Relaxed structures: Fm-3m LuS(100) on Fm-3m DyH2(111)

5 cells of LuS(100) on 6 of DyH2(111), with [011] along [10-1]; the film is strained by +0.6% and −3.2% in the plane and +0.4% along its normal. The learned potential PET-MAD placed the film on the substrate, for up to three pairs of terminations. DFT then relaxed up to 6 Å on each side of the interface, with the rest of the substrate held and the rest of the film rigid, and the same atoms of each slab alone.

The interface (24 Dy, 48 H, 25 Lu and 25 S atoms), relaxed in r2SCAN+rVV10:
122
Lattice="3.6545 0 0 0 18.9893 0 0 0 38.4" pbc="T T F"
H 3.648 2.114 7.261
H 1.821 5.279 7.261
H 3.648 8.443 7.261
H 1.821 11.608 7.261
H 3.648 14.773 7.261
H 1.821 17.938 7.261
Dy 1.82 3.162 8.192
Dy 3.647 6.326 8.192
Dy 1.82 9.491 8.192
Dy 3.647 12.656 8.192
Dy 1.82 15.821 8.192
Dy 3.647 18.986 8.192
H 1.816 1.052 8.872
H 3.643 4.217 8.872
H 1.816 7.382 8.872
H 3.643 10.547 8.872
H 1.816 13.712 8.872
H 3.643 16.877 8.872
H 3.646 -0.001 10.381
H 1.819 3.164 10.381
H 3.646 6.329 10.381
H 1.819 9.493 10.381
H 3.646 12.658 10.381
H 1.819 15.823 10.381
Dy 1.821 1.052 11.16
Dy 3.648 4.216 11.16
Dy 1.821 7.381 11.16
Dy 3.648 10.546 11.16
Dy 1.821 13.711 11.16
Dy 3.648 16.876 11.16
H 3.647 2.109 11.907
H 1.819 5.274 11.907
H 3.647 8.439 11.907
H 1.819 11.604 11.907
H 3.647 14.768 11.907
H 1.819 17.933 11.907
H 3.649 10.559 13.338
H 1.822 1.049 13.42
H 3.649 4.205 13.397
H 1.822 7.357 13.362
H 1.821 13.739 13.39
H 3.649 16.882 13.401
Dy 3.649 8.408 14.044
Dy 1.822 5.286 14.137
Dy 1.822 11.623 14.098
Dy 3.649 2.085 14.182
Dy 3.648 14.749 14.168
Dy 1.822 17.939 14.193
H 1.822 9.478 14.658
H 1.822 3.181 14.944
H 3.65 6.333 14.912
H 3.649 12.656 14.91
H 1.821 15.82 14.936
H 3.649 18.986 15.014
H 3.65 8.412 16.227
H 1.824 11.628 16.334
H 1.824 5.398 16.358
H 3.651 2.096 16.483
H 3.647 14.633 16.465
H 1.823 17.925 16.48
Dy 1.822 9.494 16.744
Dy 1.822 3.338 17.115
Dy 3.651 12.478 17.125
Dy 1.818 15.771 17.102
Dy 3.653 6.434 17.206
Dy 3.65 18.922 17.314
H 3.65 4.347 17.484
H 3.648 10.354 17.557
H 1.827 7.614 17.792
H 3.645 16.804 17.751
H 1.828 1.278 18.149
H 1.827 13.466 18.104
S 0.01 3.576 20.107
S 0.009 7.405 20.124
S 0.01 11.297 20.128
S 0.011 15.095 20.07
S 0.009 18.83 20.177
Lu 1.837 1.684 20.31
Lu 1.836 5.481 20.326
Lu 1.837 13.197 20.287
Lu 1.838 9.351 20.353
Lu 1.838 16.983 20.382
Lu 0.01 3.638 22.818
Lu 0.01 7.447 22.847
Lu 0.01 11.259 22.831
Lu 0.01 15.053 22.815
S 1.837 1.741 22.935
S 1.837 5.543 22.918
S 1.837 9.353 22.917
S 1.838 13.155 22.922
S 1.837 16.94 22.946
Lu 0.01 18.827 22.863
Lu 1.837 1.755 25.561
S 0.009 3.654 25.561
Lu 1.837 5.553 25.561
S 0.009 7.452 25.561
Lu 1.837 9.351 25.561
S 0.009 11.25 25.561
Lu 1.837 13.149 25.561
S 0.009 15.048 25.561
Lu 1.837 16.947 25.561
S 0.009 18.846 25.561
S 1.836 1.756 28.199
S 1.836 5.554 28.199
S 1.836 9.351 28.199
S 1.836 13.149 28.199
S 1.836 16.947 28.199
Lu 0.009 3.653 28.27
Lu 0.009 7.451 28.27
Lu 0.009 11.249 28.27
Lu 0.009 15.047 28.27
Lu 0.009 18.845 28.27
Lu 1.838 1.753 30.765
Lu 1.838 5.551 30.765
Lu 1.838 9.349 30.765
Lu 1.838 13.147 30.765
Lu 1.838 16.945 30.765
S 0.011 3.653 31.108
S 0.011 7.451 31.108
S 0.011 11.249 31.108
S 0.011 15.047 31.108
S 0.011 18.845 31.108

The strained slab of Fm-3m LuS(100) alone (25 Lu and 25 S atoms), relaxed in r2SCAN+rVV10:
50
Lattice="3.6545 0 0 0 18.9893 0 0 0 25.6" pbc="T T F"
S 0.01 3.673 7.246
S 0.01 7.471 7.246
S 0.01 11.269 7.246
S 0.01 15.066 7.246
S 0.01 18.864 7.246
Lu 1.837 1.774 7.663
Lu 1.837 5.572 7.663
Lu 1.837 9.37 7.663
Lu 1.837 13.168 7.663
Lu 1.837 16.965 7.663
Lu 0.01 3.673 10.043
Lu 0.01 7.471 10.043
Lu 0.01 11.269 10.043
Lu 0.01 15.067 10.043
Lu 0.01 18.865 10.043
S 1.838 1.774 10.2
S 1.838 5.572 10.2
S 1.838 9.37 10.2
S 1.838 13.168 10.2
S 1.838 16.966 10.2
Lu 1.838 1.775 12.802
S 0.011 3.674 12.802
Lu 1.838 5.573 12.802
S 0.011 7.472 12.802
Lu 1.838 9.371 12.802
S 0.011 11.27 12.802
Lu 1.838 13.169 12.802
S 0.011 15.068 12.802
Lu 1.838 16.966 12.802
S 0.011 18.865 12.802
S 1.837 1.775 15.44
S 1.837 5.573 15.44
S 1.837 9.371 15.44
S 1.837 13.169 15.44
S 1.837 16.967 15.44
Lu 0.01 3.673 15.511
Lu 0.01 7.471 15.511
Lu 0.01 11.269 15.511
Lu 0.01 15.066 15.511
Lu 0.01 18.864 15.511
Lu 1.839 1.773 18.006
Lu 1.839 5.571 18.006
Lu 1.839 9.368 18.006
Lu 1.839 13.166 18.006
Lu 1.839 16.964 18.006
S 0.012 3.673 18.349
S 0.012 7.471 18.349
S 0.012 11.269 18.349
S 0.012 15.066 18.349
S 0.012 18.864 18.349
